Relaxed surfaces of LaPd3O4 (Pm-3n)

Miller indices refer to the conventional cell with roughly a = 5.9 Å. A slab's termination, or an adsorbate's site, needn't be the most stable one. Unless it was free, the lattice is the bulk crystal's, which may come from another functional.

A (211) slab (10 La, 40 O and 30 Pd atoms), relaxed in r2SCAN:
80
Lattice="8.3643 0 0 0 10.2441 0 0 0 27.7128" pbc="T T F"
O 2.123 4.251 8.08
O 6.241 9.373 8.08
Pd 7.469 0.642 8.549
Pd 0.895 5.764 8.549
La 4.087 5.045 9.042
La 4.277 10.167 9.042
O 0.03 2.411 9.052
Pd 2.073 2.516 9.086
O 4.148 2.505 9.109
O 8.335 7.533 9.052
O 4.216 7.627 9.109
Pd 6.291 7.639 9.086
Pd 7.305 4.13 9.47
Pd 1.059 9.252 9.47
O 2.089 0.724 10.158
O 6.275 5.846 10.158
O 6.188 0.839 10.356
O 2.176 5.961 10.356
Pd 5.197 2.546 10.872
Pd 3.167 7.668 10.872
La 0.012 1.67 11.362
O 4.191 4.269 11.426
La 8.353 6.792 11.362
O 4.173 9.391 11.426
Pd 2.119 4.253 11.535
Pd 6.245 9.375 11.535
O 0.083 4.239 11.586
O 8.282 9.361 11.586
Pd 3.12 0.822 12.017
Pd 5.244 5.944 12.017
O 2.109 2.515 12.661
O 6.282 2.577 12.664
O 6.255 7.637 12.661
O 2.083 7.699 12.664
Pd 7.362 4.278 13.289
Pd 1.002 9.4 13.289
O 4.167 0.854 13.856
Pd 6.264 0.854 13.856
O 8.337 0.854 13.856
La 4.182 3.415 13.856
O 0.027 5.976 13.856
Pd 2.101 5.976 13.856
O 4.197 5.976 13.856
La 4.182 8.537 13.856
Pd 1.002 2.551 14.424
Pd 7.362 7.673 14.424
O 2.083 4.253 15.049
O 6.282 9.375 15.049
O 6.255 4.315 15.052
O 2.109 9.437 15.052
Pd 3.12 0.885 15.696
Pd 5.244 6.007 15.696
O 8.282 2.591 16.127
O 0.083 7.713 16.127
Pd 6.245 2.577 16.178
Pd 2.119 7.699 16.178
O 4.173 2.561 16.287
O 4.191 7.683 16.287
La 0.012 0.038 16.35
La 8.353 5.16 16.35
Pd 3.167 4.283 16.84
Pd 5.197 9.406 16.84
O 6.188 0.869 17.357
O 2.176 5.991 17.357
O 2.089 0.984 17.555
O 6.275 6.106 17.555
Pd 1.059 2.7 18.243
Pd 7.305 7.822 18.243
O 4.216 4.325 18.604
Pd 6.291 4.313 18.627
Pd 2.073 9.435 18.627
O 4.148 9.447 18.604
La 4.277 1.784 18.671
O 8.335 4.418 18.661
La 4.087 6.906 18.671
O 0.03 9.54 18.661
Pd 7.469 1.065 19.164
Pd 0.895 6.187 19.164
O 6.241 2.579 19.633
O 2.123 7.701 19.633

A (110) slab (6 La, 24 O and 18 Pd atoms), relaxed in r2SCAN:
48
Lattice="5.9145 0 0 0 8.3643 0 0 0 28.1865" pbc="T T F"
La 0 0.202 7.939
O 1.394 1.946 7.954
O 4.52 1.946 7.954
Pd 2.957 1.082 8.922
Pd 0 3.105 8.922
Pd 1.484 6.229 9.742
Pd 4.43 6.229 9.742
O 1.426 4.196 9.924
O 4.488 4.196 9.924
O 1.461 8.329 9.871
O 4.453 8.329 9.871
Pd 2.957 3.179 10.881
Pd 0 1.035 10.982
La 0 4.266 11.922
La 2.957 8.298 11.932
O 1.491 2.104 11.991
O 4.424 2.104 11.991
O 1.485 6.297 12.194
O 4.429 6.297 12.194
Pd 0 7.344 13.149
Pd 2.957 5.235 13.151
O 1.479 0.063 14.093
O 4.436 0.063 14.093
Pd 1.479 2.113 14.093
Pd 4.436 2.113 14.093
O 1.479 4.155 14.093
O 4.436 4.155 14.093
Pd 0 5.235 15.036
Pd 2.957 7.344 15.037
O 1.472 6.297 15.993
O 4.443 6.297 15.993
O 1.467 2.104 16.196
O 4.448 2.104 16.196
La 2.957 4.266 16.265
La 0 8.298 16.254
Pd 2.957 1.035 17.205
Pd 0 3.179 17.306
O 1.531 4.196 18.263
O 4.384 4.196 18.263
O 1.496 8.329 18.315
O 4.419 8.329 18.315
Pd 1.473 6.229 18.444
Pd 4.441 6.229 18.444
Pd 0 1.082 19.264
Pd 2.957 3.105 19.265
La 2.957 0.202 20.248
O 1.563 1.946 20.233
O 4.351 1.946 20.233

A (110) slab (6 La, 24 O and 18 Pd atoms), relaxed in r2SCAN with the first 16 atoms held:
48
Lattice="5.9145 0 0 0 8.3643 0 0 0 27.1409" pbc="T T F"
La 0 0 12.002
O 1.479 2.091 12.002
O 4.436 2.091 12.002
La 2.957 4.182 12.002
O 1.479 6.273 12.002
O 4.436 6.273 12.002
Pd 2.957 1.046 13.048
Pd 0 3.137 13.048
O 1.479 0 14.093
O 4.436 0 14.093
O 1.479 4.182 14.093
O 4.436 4.182 14.093
Pd 1.479 6.273 14.093
Pd 4.436 6.273 14.093
Pd 0 1.046 15.139
Pd 2.957 3.137 15.139
La 2.957 0.238 7.915
O 1.479 2.091 7.901
O 4.436 2.091 7.901
La 0 3.944 7.915
O 1.479 6.273 7.882
O 4.436 6.273 7.882
Pd 2.957 5.288 8.893
Pd 0 7.259 8.893
O 1.48 0.006 9.894
O 4.435 0.006 9.894
Pd 1.479 2.091 9.92
Pd 4.436 2.091 9.92
O 1.478 4.176 9.894
O 4.437 4.176 9.894
Pd 0 5.226 10.963
Pd 2.957 7.32 10.963
O 1.479 2.091 16.12
O 4.436 2.091 16.12
La 0 4.185 16.248
O 1.479 6.273 16.206
O 4.436 6.273 16.206
La 2.957 8.362 16.248
Pd 2.957 5.144 17.273
Pd 0 7.402 17.273
O 1.469 0.05 18.223
O 4.445 0.05 18.223
O 1.488 4.132 18.223
O 4.427 4.132 18.223
Pd 1.479 2.091 18.315
Pd 4.436 2.091 18.315
Pd 0 5.379 19.095
Pd 2.957 7.168 19.095

A (111) slab (6 La, 24 O and 18 Pd atoms), relaxed in r2SCAN with the first 16 atoms held:
48
Lattice="8.3643 0 0 4.1822 7.2437 0 0 0 25.0305" pbc="T T F"
Pd 3.137 0.604 11.235
O 4.182 2.415 11.235
Pd 6.273 2.415 11.235
O 8.364 2.415 11.235
Pd 3.137 4.225 11.235
O 6.273 6.036 11.235
O 10.455 6.036 11.235
La 0 0 12.088
O 2.091 1.207 12.942
O 6.273 1.207 12.942
Pd 9.41 3.018 12.942
O 4.182 4.829 12.942
Pd 6.273 4.829 12.942
O 8.364 4.829 12.942
Pd 9.41 6.64 12.942
La 4.182 2.415 13.796
O 8.364 4.829 7.941
O 2.23 1.135 8.013
O 6.266 1.364 8.013
Pd 7.393 3.01 8.009
O 4.05 4.744 8.013
Pd 10.425 4.898 8.009
Pd 7.274 6.58 8.009
La 4.182 2.415 8.588
Pd 6.332 0.063 9.531
Pd 1.071 1.728 9.531
Pd 5.143 5.452 9.531
O 0 0 9.642
O 4.265 0.017 9.602
O 2.065 3.542 9.602
O 6.217 3.685 9.602
La 8.364 4.829 10.392
O 0 0 14.628
Pd 7.361 1.829 14.623
O 6.372 3.617 14.589
O 10.41 3.71 14.589
Pd 11.464 5.461 14.623
Pd 6.268 7.198 14.623
O 8.311 7.161 14.589
La 8.364 4.829 15.555
Pd 5.307 0.729 16.338
Pd 2.16 2.283 16.338
O 4.182 2.415 16.275
Pd 5.08 4.231 16.338
O 8.436 2.325 16.356
O 6.16 6.019 16.356
O 10.497 6.143 16.356
La 0 0 16.955
